Trigonal ScGeSe3 from first principles

This crystal was derived from ScSiSe3 (R-3; itself a constructed crystal) by replacing Si by Ge.

Method
We optimised the atoms and lattice with plane-wave r2SCAN+D3(BJ) in our DFT code, keeping the symmetry. We then ran G0W0@HSE06 (VASP) on the result. For comparison we relaxed it with rVV10 (our DFT code).

Computing times, on virtual CPUs of a shared AMD EPYC server
Method | k-points | One run
r2SCAN+D3(BJ) (our DFT code) | 5×5×5 | 57 s on 1 CPU
rVV10 (our DFT code) | 5×5×5 | 32 s on 1 CPU
MS2 (GPAW) | 5×5×5 | not given
HSE06+D3(BJ) (our DFT code) | 3×3×3 | 36 s on 2 CPUs
G0W0@HSE06 (VASP) | 3×3×3 | not given
evGW@r2SCAN (VASP) | 2×2×2 | not given
One run is the wall time to compute the 10-atom cell from scratch, at fixed geometry with those k-points, plus any analysis of its bands, orbitals and charges, which differs between methods. Semilocal runs correct the energies, forces and stresses of HSE06+D3(BJ) (our DFT code) for a coarse k-mesh, and a single run's time leaves them out.

The G0W0@HSE06 gap is rough, as its basis and k-mesh aren't fully converged.

Properties
Property | Method and value
Band gap (eV) | r2SCAN+D3(BJ) gives 1.36, G0W0@HSE06 gives 2.38, rVV10 gives 0.95
Formation energy (eV/atom) | r2SCAN+D3(BJ) gives −1.126, rVV10 gives −0.938
Volume per atom (Å³) | r2SCAN+D3(BJ) gives 24.75, rVV10 gives 25.54
Bulk modulus (GPa) | rVV10 gives 33
Harmonic-mean electron mass (m_e) | r2SCAN+D3(BJ) gives 0.916, rVV10 gives 1.012
Harmonic-mean hole mass (m_e) | rVV10 gives 0.85

In r2SCAN+D3(BJ) the gap is indirect; the valence edge is mainly Se p; the conduction edge is mainly Sc d and Ge p. evGW@r2SCAN tends to overestimate gaps. The self-consistent evGW@r2SCAN in the program VASP gives a band gap of 2.71 eV. The machine-learned potential PET-OMAD-S+D3(BJ) disagrees on the volume per atom, giving 22.48 Å³.

Stability
At 0 K, r2SCAN+D3(BJ) finds no imaginary vibration at the zone centre.

Structure
data_ScGeSe3
_symmetry_space_group_name_H-M 'R-3'
_symmetry_Int_Tables_number 148
_cell_length_a 6.566
_cell_length_b 6.566
_cell_length_c 19.886
_cell_angle_alpha 90
_cell_angle_beta 90
_cell_angle_gamma 120
loop_
_atom_site_label
_atom_site_fract_x
_atom_site_fract_y
_atom_site_fract_z
Ge1 0 0 0.441
Sc1 0 0 0.1662
Se1 0.3323 0.0165 0.2531